Relaxed structures from a DFT study of Fe on Si's site at the perfect screw dislocation in Si (Fd-3m)

They can include metastable forms and reference structures, such as a clean host or a free molecule. Learned potentials proposed many of the starting structures, and made any amorphous part.

The defect in the perfect supercell (FeSi575, charge +1, net moment 3 μB), relaxed in r2SCAN:
576
Lattice="20.0042 -18.8602 0 20.0042 18.8602 0 0 0 15.3993" pbc="T T T"
Si 20.004 -16.501 0
Si 22.227 -15.715 0
Si 15.561 -13.355 0
Si 22.228 -13.357 0
Si 17.784 -12.57 0
Si 24.453 -12.572 0.001
Si 11.114 -10.214 0
Si 17.785 -10.213 0
Si 24.452 -10.213 -0.001
Si 13.337 -9.428 0
Si 20.008 -9.427 0
Si 26.678 -9.421 0.009
Si 13.337 -7.071 0
Si 20.011 -7.07 -0.001
Si 8.889 -6.287 0
Si 15.561 -6.286 0
Si 22.235 -6.283 -0.001
Si 8.889 -3.93 0
Si 15.561 -3.929 0
Si 22.231 -3.926 0
Si 28.903 -3.916 -0.001
Si 4.443 -3.144 0
Si 11.113 -3.146 0
Si 17.783 -3.143 0
Si 24.453 -3.14 0.001
Si 31.122 -3.135 0.001
Si 4.443 -0.787 0
Si 11.113 -0.789 0
Si 17.783 -0.786 0
Si 24.452 -0.782 0
Si 31.12 -0.773 0.002
Si 37.783 -0.783 0
Si -0.001 0.001 0
Si 6.666 -0.004 0
Si 13.336 -0.005 0
Si 20.006 0.001 0
Si 26.674 0.003 0.001
Si 33.342 0.007 0.002
Si 6.665 2.353 0
Si 13.336 2.352 0
Si 20.006 2.358 0
Si 26.673 2.361 0
Si 33.342 2.364 0.001
Si 8.889 3.133 0
Si 15.558 3.138 -0.001
Si 22.228 3.145 0
Si 28.896 3.147 0.001
Si 35.565 3.148 0.001
Si 8.885 5.489 0.003
Si 22.227 5.502 0
Si 28.895 5.504 0
Si 24.45 6.288 0
Si 31.118 6.289 0
Si 11.109 8.615 0.008
Si 24.448 8.646 0
Si 13.339 9.395 0.001
Si 26.671 9.431 0
Si 19.999 11.79 0
Si 26.669 11.788 0
Si 22.223 12.575 0.001
Si 22.224 14.932 0
Si 17.777 15.718 -0.001
Si 18.894 -15.714 1.925
Si 18.895 -13.356 1.925
Si 25.56 -13.361 1.926
Si 14.449 -12.57 1.925
Si 21.118 -12.571 1.925
Si 14.45 -10.213 1.925
Si 21.12 -10.213 1.924
Si 27.787 -10.22 1.927
Si 10.002 -9.429 1.925
Si 16.673 -9.428 1.925
Si 23.344 -9.426 1.925
Si 30.006 -9.422 1.924
Si 10.001 -7.072 1.926
Si 16.674 -7.071 1.924
Si 23.357 -7.07 1.918
Si 30.006 -7.066 1.929
Si 12.225 -6.287 1.926
Si 18.898 -6.285 1.924
Si 25.586 -6.282 1.916
Si 32.219 -6.283 1.875
Si 5.554 -3.929 1.925
Si 12.225 -3.93 1.925
Si 18.896 -3.928 1.925
Si 25.567 -3.925 1.924
Si 32.23 -3.924 1.92
Si 7.778 -3.145 1.925
Si 14.448 -3.145 1.925
Si 21.119 -3.142 1.925
Si 27.788 -3.139 1.926
Si 34.451 -3.138 1.925
Si 1.109 -0.785 1.925
Si 7.777 -0.788 1.925
Si 14.448 -0.788 1.925
Si 21.118 -0.784 1.925
Si 27.787 -0.781 1.925
Si 34.452 -0.78 1.925
Si 3.332 0 1.925
Si 10.001 -0.005 1.925
Si 16.671 -0.001 1.924
Si 23.34 0.002 1.925
Si 30.007 0.007 1.929
Si 36.675 0.004 1.925
Si 3.333 2.357 1.925
Si 10 2.352 1.926
Si 16.671 2.357 1.924
Si 23.339 2.36 1.925
Si 30.007 2.365 1.927
Si 36.675 2.362 1.925
Si 5.556 3.141 1.925
Si 12.223 3.136 1.924
Si 18.893 3.143 1.924
Si 25.562 3.146 1.925
Si 32.23 3.148 1.926
Si 12.221 5.494 1.926
Si 18.893 5.501 1.924
Si 25.561 5.503 1.925
Si 32.23 5.505 1.925
Si 7.779 6.283 1.926
Si 14.441 6.283 1.916
Si 21.115 6.288 1.924
Si 27.784 6.289 1.926
Si 21.112 8.645 1.924
Si 27.783 8.646 1.926
Si 16.672 9.443 1.916
Si 23.335 9.432 1.924
Si 16.634 11.797 1.907
Si 23.333 11.789 1.925
Si 18.869 12.579 1.912
Si 25.557 12.574 1.925
Si 18.888 14.935 1.923
Si 21.112 15.718 1.924
Si 14.46 8.644 1.954
Si 20.004 -16.5 3.85
Si 22.227 -15.716 3.85
Si 15.561 -13.356 3.85
Si 22.227 -13.358 3.85
Si 17.784 -12.571 3.85
Si 24.45 -12.573 3.85
Si 17.785 -10.213 3.849
Si 24.453 -10.216 3.849
Si 20.009 -9.428 3.849
Si 20.014 -7.071 3.847
Si 22.24 -6.284 3.845
Si 8.889 -3.93 3.85
Si 15.561 -3.929 3.85
Si 22.232 -3.927 3.849
Si 35.561 -3.922 3.85
Si 4.442 -3.144 3.849
Si 11.113 -3.146 3.85
Si 17.784 -3.143 3.85
Si 24.454 -3.142 3.85
Si 31.12 -3.143 3.85
Si 4.443 -0.787 3.85
Si 11.113 -0.788 3.85
Si 17.784 -0.785 3.849
Si 24.453 -0.784 3.85
Si 31.12 -0.784 3.85
Si 0 0.002 3.85
Si 6.666 -0.002 3.85
Si 13.336 -0.003 3.849
Si 20.006 0.001 3.85
Si 6.666 2.355 3.85
Si 13.335 2.355 3.849
Si 20.005 2.359 3.85
Si 8.889 3.139 3.85
Si 15.556 3.145 3.846
Si 15.557 5.506 3.848
Si 22.226 5.503 3.85
Si 11.11 6.284 3.849
Si 17.779 6.29 3.846
Si 11.109 8.641 3.848
Si 17.776 8.648 3.849
Si 24.446 8.646 3.85
Si 19.999 9.435 3.847
Si 26.67 9.432 3.85
Si 13.333 11.798 3.83
Si 19.984 11.791 3.843
Si 15.551 12.582 3.847
Si 22.213 12.575 3.846
Si 22.222 14.932 3.849
Si 17.78 15.721 3.85
Si 11.114 -10.213 3.85
Si 13.338 -9.428 3.85
Si 26.675 -9.429 3.851
Si 13.339 -7.071 3.85
Si 26.677 -7.071 3.85
Si 8.887 -6.287 3.851
Si 15.563 -6.286 3.85
Si 28.895 -6.281 3.854
Si 28.897 -3.925 3.851
Si 37.785 -0.782 3.85
Si 26.674 0.003 3.85
Si 33.341 0.004 3.85
Si 26.674 2.36 3.85
Si 33.342 2.362 3.85
Si 22.227 3.145 3.85
Si 28.896 3.147 3.852
Si 35.564 3.147 3.85
Si 8.889 5.497 3.85
Si 28.896 5.504 3.851
Si 24.449 6.289 3.85
Si 31.119 6.29 3.85
Si 13.324 9.443 3.854
Si 26.667 11.789 3.851
Si 18.894 -15.714 5.775
Si 18.894 -13.357 5.775
Si 25.56 -13.361 5.774
Si 14.45 -12.571 5.775
Si 21.117 -12.572 5.775
Si 14.45 -10.213 5.775
Si 21.119 -10.214 5.774
Si 27.784 -10.218 5.775
Si 10.002 -9.429 5.775
Si 16.674 -9.428 5.775
Si 23.342 -9.428 5.774
Si 30.004 -9.428 5.772
Si 10.001 -7.072 5.775
Si 16.678 -7.071 5.774
Si 23.343 -7.071 5.775
Si 30.008 -7.071 5.774
Si 12.225 -6.287 5.774
Si 18.904 -6.286 5.774
Si 25.564 -6.284 5.775
Si 32.225 -6.281 5.777
Si 5.552 -3.929 5.775
Si 12.225 -3.93 5.774
Si 18.898 -3.929 5.774
Si 25.564 -3.927 5.775
Si 32.23 -3.925 5.777
Si 7.777 -3.145 5.774
Si 14.448 -3.145 5.774
Si 21.12 -3.143 5.775
Si 27.786 -3.139 5.776
Si 34.451 -3.138 5.776
Si 1.11 -0.784 5.775
Si 7.777 -0.788 5.774
Si 14.448 -0.787 5.774
Si 21.119 -0.785 5.774
Si 27.786 -0.782 5.775
Si 34.452 -0.781 5.776
Si 3.333 0 5.775
Si 10.001 -0.003 5.774
Si 16.67 0.001 5.773
Si 23.341 0 5.775
Si 30.009 0 5.776
Si 36.675 0.004 5.775
Si 3.333 2.357 5.774
Si 10 2.354 5.774
Si 16.67 2.36 5.771
Si 23.34 2.358 5.774
Si 30.009 2.359 5.775
Si 36.675 2.361 5.775
Si 5.555 3.142 5.774
Si 12.223 3.14 5.773
Si 18.892 3.146 5.773
Si 25.562 3.145 5.775
Si 32.23 3.147 5.775
Si 12.223 5.497 5.772
Si 18.891 5.504 5.773
Si 25.561 5.502 5.775
Si 32.23 5.504 5.775
Si 7.778 6.285 5.774
Si 14.442 6.289 5.772
Si 21.113 6.29 5.774
Si 27.783 6.29 5.775
Si 14.447 8.647 5.776
Si 21.109 8.648 5.774
Si 27.782 8.647 5.775
Si 16.666 9.437 5.774
Si 23.333 9.433 5.774
Si 16.661 11.792 5.776
Si 23.322 11.789 5.775
Si 18.884 12.578 5.775
Si 25.55 12.574 5.775
Si 18.889 14.935 5.775
Si 21.113 15.719 5.775
Si 20.004 -16.501 7.7
Si 22.227 -15.716 7.7
Si 15.561 -13.356 7.7
Si 22.227 -13.358 7.699
Si 17.784 -12.571 7.7
Si 24.45 -12.573 7.699
Si 11.114 -10.214 7.699
Si 17.786 -10.213 7.7
Si 24.452 -10.216 7.7
Si 13.338 -9.429 7.699
Si 20.01 -9.428 7.7
Si 26.673 -9.428 7.699
Si 13.339 -7.072 7.699
Si 20.015 -7.071 7.703
Si 26.676 -7.071 7.7
Si 8.887 -6.287 7.699
Si 15.563 -6.287 7.699
Si 22.24 -6.285 7.704
Si 28.894 -6.28 7.695
Si 8.889 -3.93 7.699
Si 15.561 -3.93 7.698
Si 22.232 -3.928 7.701
Si 28.897 -3.924 7.701
Si 35.561 -3.922 7.702
Si 4.442 -3.144 7.7
Si 11.113 -3.146 7.699
Si 17.784 -3.143 7.698
Si 24.454 -3.142 7.701
Si 31.12 -3.144 7.704
Si 4.443 -0.786 7.7
Si 11.113 -0.788 7.698
Si 17.784 -0.786 7.697
Si 24.453 -0.785 7.701
Si 31.12 -0.785 7.703
Si 37.785 -0.782 7.7
Si 0 0.002 7.7
Si 6.666 -0.002 7.699
Si 13.336 -0.003 7.698
Si 20.006 0.001 7.698
Si 26.675 0.001 7.702
Si 33.341 0.004 7.7
Si 6.666 2.355 7.699
Si 13.335 2.354 7.697
Si 20.005 2.359 7.698
Si 26.674 2.359 7.7
Si 33.342 2.362 7.7
Si 8.889 3.139 7.698
Si 15.557 3.141 7.697
Si 22.227 3.145 7.699
Si 28.896 3.146 7.699
Si 35.564 3.147 7.7
Si 8.889 5.496 7.697
Si 15.56 5.499 7.693
Si 22.226 5.503 7.698
Si 28.896 5.504 7.699
Si 11.11 6.283 7.696
Si 17.779 6.289 7.7
Si 24.448 6.289 7.699
Si 31.119 6.289 7.699
Si 11.111 8.64 7.695
Si 17.778 8.648 7.698
Si 24.446 8.646 7.699
Si 13.328 9.438 7.701
Si 20 9.435 7.701
Si 26.669 9.432 7.699
Si 13.334 11.793 7.723
Si 19.984 11.791 7.706
Si 26.667 11.789 7.698
Si 15.55 12.581 7.705
Si 22.213 12.575 7.704
Si 22.222 14.932 7.7
Si 17.78 15.721 7.701
Si 18.894 -15.714 9.625
Si 18.895 -13.356 9.625
Si 25.56 -13.361 9.623
Si 14.449 -12.57 9.624
Si 21.118 -12.571 9.624
Si 14.45 -10.213 9.624
Si 21.121 -10.213 9.626
Si 27.784 -10.22 9.622
Si 10.002 -9.429 9.624
Si 16.673 -9.428 9.624
Si 23.346 -9.427 9.626
Si 30.002 -9.423 9.614
Si 10.001 -7.072 9.623
Si 16.674 -7.071 9.624
Si 23.357 -7.07 9.632
Si 30.004 -7.069 9.617
Si 12.225 -6.287 9.623
Si 18.898 -6.285 9.625
Si 25.587 -6.284 9.635
Si 5.554 -3.929 9.624
Si 12.225 -3.93 9.623
Si 18.896 -3.927 9.624
Si 25.568 -3.927 9.627
Si 32.231 -3.927 9.634
Si 7.777 -3.145 9.624
Si 14.448 -3.146 9.623
Si 21.119 -3.142 9.624
Si 27.789 -3.144 9.629
Si 34.451 -3.138 9.627
Si 1.109 -0.785 9.625
Si 7.777 -0.788 9.624
Si 14.449 -0.789 9.622
Si 21.118 -0.784 9.624
Si 27.788 -0.785 9.627
Si 34.452 -0.78 9.625
Si 3.332 0 9.624
Si 10.001 -0.005 9.623
Si 16.671 -0.003 9.622
Si 23.34 0.002 9.624
Si 30.007 0.006 9.624
Si 36.675 0.004 9.625
Si 3.333 2.357 9.624
Si 10 2.352 9.622
Si 16.672 2.354 9.621
Si 23.339 2.359 9.624
Si 30.008 2.363 9.624
Si 36.675 2.362 9.625
Si 5.556 3.141 9.624
Si 12.223 3.136 9.623
Si 18.893 3.143 9.623
Si 25.561 3.146 9.624
Si 32.23 3.148 9.625
Si 12.222 5.494 9.618
Si 18.893 5.501 9.622
Si 25.561 5.503 9.624
Si 32.23 5.505 9.625
Si 7.778 6.283 9.621
Si 14.445 6.272 9.623
Si 21.115 6.288 9.623
Si 27.784 6.289 9.624
Si 14.467 8.628 9.599
Si 21.113 8.645 9.624
Si 27.782 8.646 9.624
Si 16.674 9.439 9.631
Si 23.335 9.432 9.625
Si 16.634 11.795 9.643
Si 23.333 11.789 9.624
Si 18.869 12.578 9.638
Si 25.557 12.574 9.624
Si 18.888 14.935 9.627
Si 21.112 15.718 9.626
Si 32.217 -6.287 9.675
Si 20.004 -16.5 11.549
Si 22.228 -15.715 11.549
Si 15.561 -13.355 11.549
Si 22.228 -13.357 11.549
Si 17.784 -12.57 11.549
Si 24.453 -12.572 11.548
Si 11.114 -10.214 11.549
Si 17.785 -10.213 11.549
Si 13.337 -9.429 11.549
Si 20.008 -9.427 11.549
Si 26.682 -9.424 11.547
Si 13.337 -7.072 11.549
Si 20.011 -7.07 11.55
Si 8.889 -6.287 11.549
Si 15.561 -6.286 11.549
Si 8.889 -3.93 11.549
Si 15.56 -3.929 11.549
Si 22.231 -3.926 11.55
Si 4.443 -3.143 11.549
Si 11.113 -3.146 11.549
Si 17.783 -3.143 11.549
Si 24.453 -3.14 11.55
Si 4.443 -0.786 11.549
Si 11.113 -0.79 11.548
Si 17.783 -0.786 11.548
Si 24.452 -0.783 11.549
Si 0 0.003 11.55
Si 6.667 -0.002 11.549
Si 13.336 -0.007 11.547
Si 20.005 0 11.549
Si 26.674 0.003 11.55
Si 13.337 2.35 11.546
Si 6.666 2.355 11.548
Si 20.006 2.358 11.548
Si 26.673 2.361 11.549
Si 33.342 2.363 11.55
Si 8.89 3.136 11.548
Si 15.56 3.134 11.547
Si 22.227 3.144 11.549
Si 28.896 3.147 11.549
Si 35.565 3.148 11.55
Si 8.888 5.495 11.545
Si 15.564 5.49 11.543
Si 22.227 5.502 11.548
Si 28.895 5.504 11.549
Si 11.114 6.267 11.549
Si 17.783 6.284 11.548
Si 24.449 6.288 11.549
Si 31.118 6.289 11.549
Si 11.104 8.628 11.53
Si 24.448 8.645 11.549
Si 13.341 9.411 11.533
Si 26.671 9.431 11.549
Si 19.999 11.789 11.55
Si 26.669 11.788 11.549
Si 22.223 12.575 11.549
Si 22.224 14.932 11.55
Si 24.455 -10.214 11.552
Si 26.709 -7.069 11.568
Si 22.235 -6.283 11.55
Si 28.956 -6.287 11.568
Si 28.905 -3.927 11.556
Si 35.557 -3.917 11.555
Si 31.122 -3.139 11.555
Si 31.12 -0.776 11.55
Si 37.784 -0.781 11.551
Si 33.342 0.005 11.55
Si 17.782 8.641 11.551
Si 20.003 9.432 11.551
Si 13.289 11.782 11.635
Si 15.515 12.587 11.59
Si 17.779 15.721 11.552
Si 18.896 -15.712 13.475
Si 18.896 -13.355 13.474
Si 25.557 -13.361 13.474
Si 14.449 -12.57 13.474
Si 21.119 -12.57 13.474
Si 14.449 -10.213 13.474
Si 21.12 -10.213 13.474
Si 27.756 -10.23 13.482
Si 10.002 -9.429 13.474
Si 16.673 -9.428 13.474
Si 23.344 -9.425 13.475
Si 10.001 -7.072 13.474
Si 16.674 -7.071 13.474
Si 23.349 -7.069 13.475
Si 30.114 -7.07 13.483
Si 12.225 -6.287 13.474
Si 18.898 -6.285 13.474
Si 25.575 -6.28 13.475
Si 5.554 -3.93 13.474
Si 12.225 -3.93 13.474
Si 18.896 -3.928 13.474
Si 25.566 -3.923 13.475
Si 32.232 -3.879 13.478
Si 7.778 -3.146 13.474
Si 14.448 -3.145 13.474
Si 21.118 -3.141 13.474
Si 27.788 -3.138 13.475
Si 34.449 -3.134 13.477
Si 1.11 -0.784 13.475
Si 7.777 -0.789 13.474
Si 14.448 -0.788 13.473
Si 21.117 -0.784 13.474
Si 27.786 -0.781 13.474
Si 34.453 -0.772 13.476
Si 3.333 0 13.474
Si 10 -0.007 13.473
Si 16.671 -0.003 13.474
Si 23.34 0.002 13.474
Si 30.008 0.004 13.475
Si 36.677 0.009 13.475
Si 9.999 2.35 13.473
Si 3.333 2.358 13.474
Si 16.672 2.355 13.473
Si 23.339 2.36 13.474
Si 30.007 2.363 13.475
Si 36.676 2.366 13.475
Si 5.557 3.141 13.474
Si 12.223 3.126 13.472
Si 18.894 3.142 13.473
Si 25.561 3.146 13.474
Si 32.23 3.147 13.475
Si 12.224 5.481 13.47
Si 18.895 5.499 13.473
Si 25.561 5.503 13.474
Si 32.23 5.505 13.474
Si 7.782 6.273 13.474
Si 14.444 6.259 13.467
Si 21.116 6.287 13.474
Si 27.784 6.289 13.474
Si 14.46 8.617 13.472
Si 21.115 8.644 13.474
Si 27.783 8.646 13.474
Si 9.992 9.41 13.469
Si 16.671 9.438 13.472
Si 23.337 9.431 13.474
Fe 12.229 10.728 13.499
Si 16.671 11.794 13.475
Si 23.333 11.788 13.474
Si 18.893 12.579 13.475
Si 25.557 12.573 13.474
Si 18.89 14.935 13.475
Si 21.114 15.719 13.475
Si 13.267 11.794 15.293
Si 26.709 -7.065 15.382
Si 28.952 -6.272 15.385
Si 35.555 -3.925 15.397
Si 15.562 5.496 15.397
Si 11.111 6.258 15.393
Si 17.782 6.286 15.397
Si 17.78 8.643 15.395
Si 20.002 9.433 15.397
Si 15.508 12.576 15.361
